Relaxed surfaces of LiO2Fe (C2/m)

Miller indices refer to the conventional cell with roughly a = 5.1 Å, b = 2.9 Å, c = 24.5 Å, beta = 90.7°. A slab's termination, or an adsorbate's site, needn't be the most stable one. Unless it was free, the lattice is the bulk crystal's, which may come from another functional.

A (001) slab (10 Fe, 10 Li and 20 O atoms, net moment 50 μB), relaxed in r2SCAN with the first 26 atoms held:
40
Lattice="2.9529 0 0 -0.0403 5.091 0 0 0 38.5998" pbc="T T F"
Li 2.375 0.331 11.926
Li 0.878 2.876 11.926
O 2.369 2.023 13.225
O 0.873 4.569 13.225
Fe 0.899 1.175 14.344
Fe 2.356 3.72 14.344
O 2.382 0.326 15.464
O 0.886 2.872 15.464
Li 2.376 2.019 16.763
Li 0.88 4.565 16.763
O 0.916 1.165 18.061
O 2.372 3.711 18.061
Fe 2.395 0.319 19.181
Fe 0.898 2.865 19.181
O 2.385 2.014 20.3
O 0.889 4.56 20.3
Li 0.77 1.249 21.619
Li 2.226 3.794 21.619
O 2.941 0.007 23.032
O 1.445 2.552 23.032
Fe 1.491 0.836 24.158
Fe -0.005 3.382 24.158
O -0.008 1.694 25.276
O 1.449 4.239 25.276
Li 0 0 26.574
Li 1.456 2.546 26.574
Li 0.883 1.243 7.5
O 2.363 0.395 8.334
O 0.872 2.835 8.444
Fe 0.858 4.534 9.418
Fe 2.353 2.045 9.592
O 0.883 1.157 10.643
O 2.34 3.762 10.61
O 1.461 0.887 27.89
O 2.917 3.372 27.857
Fe 1.435 4.26 28.906
Fe 2.932 1.658 29.081
O 2.906 5.05 30.055
O 1.444 2.61 30.166
Li 2.917 3.458 30.999

A (001) slab (10 Fe, 10 Li and 20 O atoms, net moment 49.9 μB), relaxed in r2SCAN:
40
Lattice="2.9529 0 0 -0.0403 5.091 0 0 0 38.5998" pbc="T T F"
Li -0.038 5.022 7.484
O 1.476 0.776 8.317
O -0.027 3.432 8.426
Fe 2.927 1.739 9.395
Fe 1.431 4.225 9.579
O 1.481 2.488 10.59
O -0.026 5.087 10.631
Li 0.666 1.294 12.001
Li 2.131 3.854 12.083
O 2.022 0.527 13.346
O 0.532 3.077 13.338
Fe 2.015 2.221 14.461
Fe 0.519 4.772 14.472
O 0.542 1.38 15.583
O 1.999 3.921 15.583
Li 2.034 0.526 16.888
Li 0.537 3.07 16.885
O 2.027 2.219 18.179
O 0.53 4.765 18.179
Fe 0.557 1.371 19.3
Fe 2.013 3.916 19.3
O 2.04 0.523 20.42
O 0.543 3.068 20.421
Li 2.033 2.215 21.711
Li 0.537 4.763 21.715
O 0.572 1.361 23.017
O 2.028 3.911 23.016
Fe 2.052 0.52 24.138
Fe 0.554 3.061 24.128
O 2.045 2.215 25.254
O 0.542 4.756 25.262
Li 1.896 3.979 26.517
Li 0.448 1.447 26.598
O 2.586 0.253 28.01
O 1.099 2.745 27.969
Fe 2.596 3.608 29.021
Fe 1.14 1.002 29.205
O 1.1 4.401 30.174
O 2.59 1.965 30.283
Li 1.112 2.81 31.115

A (001) slab (5 Fe, 5 Li and 10 O atoms, net moment 24 μB), relaxed in r2SCAN with the first 12 atoms held:
20
Lattice="2.9326 0 0 -1.4663 2.5631 0 0 0 37.1869" pbc="T T F"
Li 1.466 1.897 11.926
O 0 1.052 13.225
Fe 1.466 0.197 14.344
O 1.466 1.906 15.464
Li 0 1.06 16.763
O 1.466 0.216 18.061
Fe 1.466 1.92 19.181
O 0 1.07 20.3
Li 1.466 0.048 21.619
O 1.466 2.55 23.032
Fe 1.466 0.879 24.158
O 0 1.715 25.276
Li 1.466 0.187 7.461
O 1.466 1.892 8.213
Fe 0 1.048 9.534
O 1.466 0.172 10.605
Li 1.466 2.558 26.58
O 1.466 0.864 27.871
Fe 0 1.674 29.038
O 1.466 2.51 29.922
